Relaxed surfaces of SrN9Zr6Y2 (P-3m1)

Miller indices refer to the conventional cell with roughly a = 3.3 Å, c = 24.8 Å. A slab's termination, or an adsorbate's site, needn't be the most stable one. Unless it was free, the lattice is the bulk crystal's, which may come from another functional.

A (0001) slab (18 N, 2 Sr, 4 Y and 12 Zr atoms), relaxed in r2SCAN:
36
Lattice="3.3046 0 0 0 5.7237 0 0 0 40.2425" pbc="T T F"
Sr 0 0.114 7.844
N 1.652 4.84 9.477
N 0 1.842 9.63
Zr 0 3.77 10.535
Zr 1.652 0.973 10.68
N 1.652 2.886 11.976
N 0 5.691 12.015
Zr 0 1.917 13.331
Zr 1.652 4.763 13.312
N 1.652 0.953 14.585
N 0 3.817 14.582
Y 1.652 2.86 16.062
Y 0 5.722 16.055
N 0 1.905 17.537
N 1.652 4.768 17.537
Zr 1.652 0.956 18.819
Zr 0 3.818 18.821
N 0 0 20.122
N 1.652 2.862 20.12
Zr 0 1.906 21.423
Zr 1.652 4.767 21.422
N 1.652 0.957 22.705
N 0 3.817 22.706
Y 0 0.002 24.181
Y 1.652 2.864 24.188
N 0 1.909 25.658
N 1.652 4.769 25.66
Zr 1.652 0.945 26.911
Zr 0 3.822 26.93
N 1.652 2.895 28.228
N 0 5.7 28.266
Zr 0 1.889 29.563
Zr 1.652 4.816 29.707
N 1.652 1.02 30.612
N 0 3.745 30.766
Sr 1.652 2.748 32.399

A (0001) slab with Sr beyond the crystal's formula (9 N, 2 Sr, 2 Y and 6 Zr atoms), relaxed in r2SCAN:
19
Lattice="3.3046 0 0 -1.6523 2.8619 0 0 0 40.2425" pbc="T T F"
Sr 0 0 7.797
N 0 1.908 9.452
Zr 1.652 0.954 10.655
N 0 0 12
Zr 0 1.908 13.308
N 1.652 0.954 14.576
Y 0 0 16.062
N 0 1.908 17.534
Zr 1.652 0.954 18.814
N 0 0 20.121
Zr 0 1.908 21.429
N 1.652 0.954 22.708
Y 0 0 24.181
N 0 1.908 25.667
Zr 1.652 0.954 26.934
N 0 0 28.243
Zr 0 1.908 29.587
N 1.652 0.954 30.79
Sr 0 0 32.446
